Relaxed surfaces of SiF7P (R3m)

Miller indices refer to the conventional cell with roughly a = 7.5 Å, c = 9.0 Å. A slab's termination, or an adsorbate's site, needn't be the most stable one. Unless it was free, the lattice is the bulk crystal's, which may come from another functional.

A (01-12) slab (21 F, 3 P and 3 Si atoms), relaxed in r2SCAN+rVV10 with the first 9 atoms held:
27
Lattice="5.2481 0 0 0 7.4846 0 0 0 23.6285" pbc="T T F"
F 0.534 0 10.538
F 3.127 3.742 10.672
Si 4.877 0 11.81
F 3.97 1.271 11.787
F 1.44 2.559 11.834
F 1.44 4.925 11.834
F 3.97 6.214 11.787
P 2.451 3.742 12.098
F 0.511 0 13.09
F 0.672 3.742 6.821
F 3.155 0 6.912
F 1.492 1.18 8.106
F 4.099 2.477 8.085
Si 5.017 3.742 8.087
F 4.099 5.007 8.085
F 1.492 6.304 8.106
P 2.517 0 8.343
F 0.639 3.742 9.38
F 0.444 3.742 14.256
F 2.982 0 14.4
Si 4.81 3.742 15.539
F 1.285 1.18 15.562
F 3.892 2.478 15.557
F 3.892 5.007 15.557
F 1.285 6.304 15.562
P 2.305 0 15.817
F 0.461 3.742 16.812

A (12-32) slab (35 F, 5 P and 5 Si atoms), relaxed in r2SCAN+rVV10 with the first 18 atoms held:
45
Lattice="7.3588 0 0 -0.1269 9.1403 0 0 0 24.5321" pbc="T T F"
F 7.063 3.02 10.494
F 6.955 7.464 10.467
Si 6.956 9.025 10.48
P -0.056 4.573 10.648
F 0.982 0.409 11.228
F 5.789 0.387 11.196
F 5.86 4.941 11.173
F 3.276 6.481 11.156
F 3.383 1.893 11.284
F 3.276 4.4 12.615
Si 3.277 5.961 12.628
F 3.257 9.096 12.642
P 3.623 1.509 12.797
F 2.18 1.877 13.321
F 6.955 3.417 13.304
F 1.983 6.463 13.345
F 4.535 6.485 13.376
F 6.936 7.969 13.432
F 3.115 3.524 6.98
F 3.599 8.24 7.059
F 3.908 6.252 8.299
Si 3.277 2.976 8.428
F 2.671 1.536 8.501
P 3.712 7.795 8.56
F 4.786 2.924 8.813
F 2.168 7.751 8.878
F 7.084 0.401 9.011
F 7.073 4.949 9.142
F 2.509 3.903 9.424
F 6.907 1.325 14.762
Si 6.928 2.887 14.769
F 6.979 6.027 14.802
P 7.217 7.582 14.933
F 3.596 0.685 15.534
F 5.637 3.397 15.486
F 5.792 7.932 15.518
F 0.822 3.375 15.553
F 3.189 4.961 15.556
F 3.029 7.671 16.81
Si 3.19 0.09 16.918
F 3.258 3.154 17.092
P 3.461 4.723 17.091
F 1.774 0.603 17.322
F 2.024 5.098 17.612
F 4.238 0.497 17.997

A (10-11) slab (21 F, 3 P and 3 Si atoms), relaxed in r2SCAN+rVV10 with the first 12 atoms held:
27
Lattice="5.2481 0 0 -0.089 5.2474 0 0 0 28.5899" pbc="T T F"
F 1.529 1.555 11.237
F 4.059 0.603 12.107
F 0.534 4.068 12.107
Si 4.877 4.96 13.014
F 0.6 0.61 13.926
F 3.97 4.038 13.888
F 3.127 1.493 14.825
F 1.44 3.152 14.825
P 2.451 2.493 15.842
F 1.44 1.464 16.483
F 3.97 0.512 17.353
F 0.445 3.978 17.353
F 3.909 0.451 7.083
F 0.385 3.916 7.083
Si 4.938 5.023 7.933
F 0.826 0.841 8.379
F 4.296 4.369 9.203
F 3.318 1.696 9.685
F 1.639 3.347 9.685
P 2.579 2.623 10.72
Si 4.774 4.856 18.254
F 3.855 3.921 19.107
F 0.48 0.488 19.203
F 3.02 1.376 20.153
F 1.325 3.043 20.153
P 2.378 2.419 21.146
F 1.397 1.421 21.871

A (21-31) slab (35 F, 5 P and 5 Si atoms), relaxed in r2SCAN+rVV10 with the first 18 atoms held:
45
Lattice="5.2481 0 0 -0.2669 11.6522 0 0 0 26.691" pbc="T T F"
F 3.305 2.261 11.249
F 4.059 7.21 11.585
F 3.97 11.079 11.63
P 2.629 3.612 11.707
F 0.623 5.619 12.388
F 1.618 2.983 12.743
Si 4.966 6.823 12.796
F 1.44 10.709 12.865
F 0.6 8.035 13.207
F 3.127 9.228 13.612
F 4.148 2.524 13.948
F 4.059 6.393 13.992
P 2.451 10.579 14.07
F 0.712 0.933 14.75
F 1.44 9.949 15.106
Si 5.055 2.138 15.159
F 1.529 6.024 15.228
F 0.689 3.35 15.57
F 4.026 4.556 7
F 0.372 2.861 8.015
F 1.586 8.376 8.018
F 0.95 5.349 8.078
Si 5.043 4.305 8.153
F 3.384 7.035 8.757
F 4.045 0.193 9.204
P 2.536 8.262 9.263
F 4.303 4.433 9.525
F 0.385 10.247 9.903
F 1.545 7.46 10.197
Si 4.769 11.473 10.346
F 1.628 3.742 10.498
F 0.729 1.021 10.657
F 3.257 4.641 16.087
F 4.144 1.711 16.355
P 2.524 5.992 16.448
F 4.037 9.958 16.429
F 0.287 7.971 16.983
F 1.561 1.246 17.522
F 1.532 5.389 17.511
Si 4.788 9.21 17.575
F 0.58 10.158 18.242
F 3.312 0.098 18.637
F 3.758 8.723 18.639
P 2.499 1.441 18.778
F 1.471 0.944 19.861

A (0001) slab (28 F, 4 P and 4 Si atoms), relaxed in r2SCAN+rVV10 with the first 13 atoms held:
36
Lattice="7.4846 0 0 3.7423 6.4818 0 0 0 25.0268" pbc="T T F"
Si 7.485 4.321 10.372
F 7.485 1.366 11.419
F 4.925 5.799 11.419
F 10.044 5.799 11.419
F 7.485 4.321 11.926
P 0 0 12.21
F 2.471 1.427 12.816
F 5.013 1.427 12.816
F 3.742 3.628 12.816
Si 3.742 2.161 13.35
F 6.302 3.638 14.397
F 8.668 3.638 14.397
F 7.485 5.687 14.397
F 7.485 1.472 6.841
F 5.017 5.746 6.841
F 9.952 5.746 6.841
Si 0 0 7.357
F 2.562 1.479 8.378
F 4.923 1.479 8.378
F 3.742 3.524 8.378
F 0 0 8.92
P 3.742 2.161 9.164
F 6.211 3.586 9.854
F 8.758 3.586 9.854
F 7.485 5.792 9.854
F 3.742 2.161 14.911
P 7.485 4.321 15.181
F 7.485 1.471 15.834
F 5.017 5.746 15.834
F 9.953 5.746 15.834
Si 0 0 16.348
F 2.557 1.476 17.421
F 4.928 1.476 17.421
F 3.742 3.529 17.421
F 0 0 17.91
P 3.742 2.161 18.198

A (11-23) slab (35 F, 5 P and 5 Si atoms), relaxed in r2SCAN+rVV10 with the first 17 atoms held:
45
Lattice="5.2481 0 0 0.089 11.8141 0 0 0 25.8063" pbc="T T F"
F 4.059 8.455 10.773
F 1.529 9.665 11.219
F 0.534 2.935 11.521
F 0.6 6.842 11.615
P 2.54 10.707 11.838
F 1.44 0.099 11.955
F 3.97 1.338 12.312
Si 4.877 2.539 12.729
F 3.127 6.45 12.812
F 3.97 3.753 13.103
F 1.44 4.963 13.549
F 0.511 2.14 13.946
F 0.534 10.047 13.851
P 2.451 6.005 14.168
F 1.44 7.212 14.286
F 3.97 8.451 14.642
Si 4.877 9.651 15.06
F 0.557 0.237 6.8
F 4.187 10.439 7.784
F 3.113 4.002 8.007
Si 4.988 11.754 8.033
F 3.899 1.123 8.241
F 1.374 2.583 8.749
F 0.665 7.694 9.202
F 0.629 11.59 9.303
P 2.458 3.555 9.358
F 1.503 4.802 9.543
F 4.095 6.059 9.943
Si 4.993 7.261 10.379
F 3.222 11.155 10.495
F 2.971 1.781 15.249
F 3.973 10.866 15.448
F 1.298 0.247 15.946
F 0.478 5.321 16.234
F 0.505 9.244 16.282
P 2.303 1.283 16.582
F 1.265 2.467 16.746
F 3.867 3.816 17.144
Si 4.831 5.001 17.467
F 3.053 8.991 17.498
F 3.966 6.254 17.823
F 1.403 7.511 18.353
F 0.471 4.631 18.693
P 2.427 8.587 18.884
F 1.412 9.785 19.004

A (01-11) slab (42 F, 6 P and 6 Si atoms), relaxed in r2SCAN+rVV10 with the first 20 atoms held:
54
Lattice="7.4846 0 0 -3.7423 11.0382 0 0 0 25.1332" pbc="T T F"
F 0 10.752 11.023
P 3.742 7.302 11.19
F 2.559 6.261 11.278
F 4.925 6.261 11.278
F 3.742 2.516 11.368
Si 0 4.545 11.859
F 0 0.027 12.107
F 1.271 3.683 12.139
F 6.214 3.683 12.139
F 0 5.803 12.772
P 3.742 2.354 12.938
F 2.559 1.313 13.027
F 4.925 1.313 13.027
F 0 8.606 13.117
Si 3.742 10.635 13.608
F 3.742 6.117 13.855
F -2.471 9.773 13.888
F 2.471 9.773 13.888
F 0 0.855 14.52
P 0 8.444 14.687
F 3.742 3.682 6.86
F 0 1.187 7.833
Si 3.742 3.325 8.375
F 0 9.939 8.594
F 2.468 2.485 8.706
F 5.017 2.485 8.706
F 3.742 4.63 9.223
P 0 1.053 9.397
F 1.179 0.005 9.502
F 6.305 0.005 9.502
F 3.742 7.478 9.633
Si 0 9.505 10.089
F 0 4.968 10.359
F -1.262 8.633 10.385
F 1.262 8.633 10.385
F -1.179 7.4 14.798
F 1.179 7.4 14.798
F 0 3.59 14.908
Si 3.742 5.633 15.334
F 3.742 1.337 15.633
F 2.477 4.757 15.601
F 5.008 4.757 15.601
F 3.742 6.845 16.308
P 0 3.488 16.477
F 1.178 2.442 16.616
F 6.307 2.442 16.616
F 3.742 9.723 16.577
Si 3.742 0.875 17.121
F 2.479 0 17.398
F 5.006 0 17.398
F 3.742 2.108 18.073
P 3.742 9.608 18.153
F -2.56 8.577 18.279
F 2.56 8.577 18.279

A (10-14) slab (35 F, 5 P and 5 Si atoms), relaxed in r2SCAN+rVV10 with the first 17 atoms held:
45
Lattice="7.4846 0 0 0 9.1412 0 0 0 24.3801" pbc="T T F"
F 2.471 5.822 11.084
F 5.013 5.822 11.084
F 2.559 1.269 11.187
F 4.925 1.269 11.187
F 0 8.848 11.185
Si 3.742 6.341 11.827
F 3.742 7.903 11.801
F 3.742 3.206 11.854
P 3.742 1.657 12.158
F 1.271 2.809 13.195
F 6.214 2.809 13.195
F 3.742 5.835 13.297
F 1.183 7.397 13.299
F 6.302 7.397 13.299
Si 0 3.328 13.939
F 0 4.89 13.912
F 0 0.193 13.966
F 2.461 2.381 6.867
F 5.024 2.381 6.867
F 2.557 7.114 7.052
F 4.927 7.114 7.052
F 3.742 4.525 7.336
Si 3.742 2.974 7.525
F 3.742 9.051 7.693
P 3.742 7.503 8.002
F 1.182 4.378 8.887
F 6.302 4.378 8.887
F 1.276 8.924 8.981
F 6.208 8.924 8.981
F 3.742 2.655 9.054
F 0 6.31 9.558
Si 0 0.269 9.729
F 0 1.831 9.784
P 0 4.758 9.854
P 0 7.784 14.262
F 2.46 9.132 15.269
F 5.024 9.132 15.269
F 0 2.831 15.418
F 2.549 4.675 15.52
F 4.935 4.675 15.52
F 3.742 2.113 15.849
Si 3.742 0.553 15.953
F 3.742 6.617 16.15
P 3.742 5.068 16.467
F 3.742 0.162 17.463

A (10-10) slab (35 F, 5 P and 5 Si atoms), relaxed in r2SCAN+rVV10 with the first 18 atoms held:
45
Lattice="7.4846 0 0 0 8.9346 0 0 0 24.5636" pbc="T T F"
F 0 7.915 11.12
F 2.559 1.958 11.232
F 4.925 1.958 11.232
F 0 3.539 11.222
F 2.471 6.517 11.181
F 5.013 6.517 11.181
P 3.742 1.167 11.915
F 3.742 4.43 11.915
Si 3.742 5.984 11.915
F 1.271 0.561 13.342
F 6.214 0.561 13.342
F 3.742 1.958 13.281
F 1.183 4.936 13.393
F 6.302 4.936 13.393
F 3.742 6.517 13.382
Si 0 0.027 14.076
P 0 4.145 14.076
F 0 7.408 14.076
F 2.557 5.353 6.837
F 4.927 5.353 6.837
F 3.742 8.041 6.952
F 2.468 1.245 7.497
F 5.017 1.245 7.497
P 3.742 4.602 7.548
Si 3.742 0.403 7.814
F 3.742 5.462 8.879
F 1.272 3.697 9.025
F 6.212 3.697 9.025
F 1.176 7.838 9.056
F 6.308 7.838 9.056
F 3.742 0.031 9.332
F 0 1.562 9.602
Si 0 3.114 9.72
P 0 7.079 9.779
F 0 4.925 15.441
F 0 0.564 15.54
F 2.464 3.39 15.5
F 5.02 3.39 15.5
F 2.554 7.701 15.65
F 4.93 7.701 15.65
Si 3.742 2.887 16.242
F 3.742 1.33 16.286
P 3.742 6.863 16.257
F 3.742 3.446 17.698
F 3.742 7.517 17.684

A (13-41) slab (42 F, 6 P and 6 Si atoms), relaxed in r2SCAN+rVV10 with the first 22 atoms held:
54
Lattice="7.3588 0 0 -3.4256 11.1405 0 0 0 25.7564" pbc="T T F"
F 3.656 5.068 11.016
P 0.197 1.122 11.074
F 6.113 0.519 11.29
F 3.764 7.882 11.381
F -0.042 2.478 11.847
Si 0.105 9.985 11.887
F -0.023 5.471 12.147
F 1.363 9.126 12.193
F -1.189 9.162 12.18
F 3.529 0.126 12.779
P 4.004 7.321 12.837
F 3.637 2.94 13.143
F 2.561 6.717 13.052
Si -0.022 5.044 13.649
F 3.764 8.677 13.609
F -0.15 0.529 13.91
F 6.043 4.22 13.943
F 1.236 4.184 13.956
F -0.023 6.325 14.541
P 3.877 2.379 14.599
F 2.434 1.776 14.814
F 0.085 9.139 14.906
F 3.647 9.095 7.03
F 0.041 6.706 7.872
Si 3.682 8.661 8.526
F 3.601 4.31 8.577
F 4.366 7.264 8.641
F 2.215 8.574 9.061
P 0.291 6.177 9.331
F -2.879 9.727 9.342
F -0.974 5.242 9.427
F -0.041 1.657 9.617
Si 3.612 3.835 10.06
F -0.317 7.416 10.096
F 4.835 2.909 10.323
F 2.298 3.036 10.343
F 0.104 10.419 10.389
Si 7.22 0.114 15.412
F 3.639 3.721 15.393
F 3.97 6.631 15.6
F -2.303 10.407 15.74
F 2.514 10.414 15.719
F -0.159 1.398 16.301
P 0.381 8.558 16.343
F -1.044 7.935 16.614
F -0.221 4.361 16.653
Si 3.65 6.506 17.123
F 0.162 9.885 17.155
F 2.283 5.767 17.289
F 4.757 5.679 17.84
F 3.552 7.927 17.76
P 0.189 3.782 18.068
F 6.159 3.128 18.417
F -0.003 5.11 18.891

A (02-21) slab (28 F, 4 P and 4 Si atoms), relaxed in r2SCAN+rVV10 with the first 14 atoms held:
36
Lattice="7.3588 0 0 -3.5525 6.4445 0 0 0 26.4362" pbc="T T F"
Si 3.53 2.261 11.468
F 7.19 0.1 11.557
F 2.237 1.549 11.976
F 4.788 1.518 11.998
F 3.529 3.738 11.976
F -0.15 4.435 12.953
P -3.482 6.403 13.111
F -0.169 1.474 13.483
F 2.434 5.881 13.483
Si -0.149 4.434 14.515
F 3.51 2.273 14.603
F -1.443 3.722 15.023
F 1.109 3.691 15.045
F -0.15 5.911 15.023
F 7.124 0.139 6.885
Si 7.224 0.08 8.438
F 0.016 4.337 8.571
F -2.397 5.762 8.853
F -0.09 1.534 9.004
F 2.42 5.783 9.004
F 3.526 2.263 9.908
P 0.21 4.222 10.124
F -1.243 3.707 10.473
F -0.04 5.743 10.473
F -3.321 6.308 15.95
P 3.82 2.09 16.138
F 2.399 1.565 16.584
F 3.594 3.588 16.584
Si 7.093 0.157 17.398
F -0.436 4.604 17.533
F -0.382 1.702 17.599
F 2.131 5.957 17.599
F -2.831 6.019 18.45
P 0.075 4.302 19
F -1.28 3.729 19.561
F -0.077 5.765 19.561
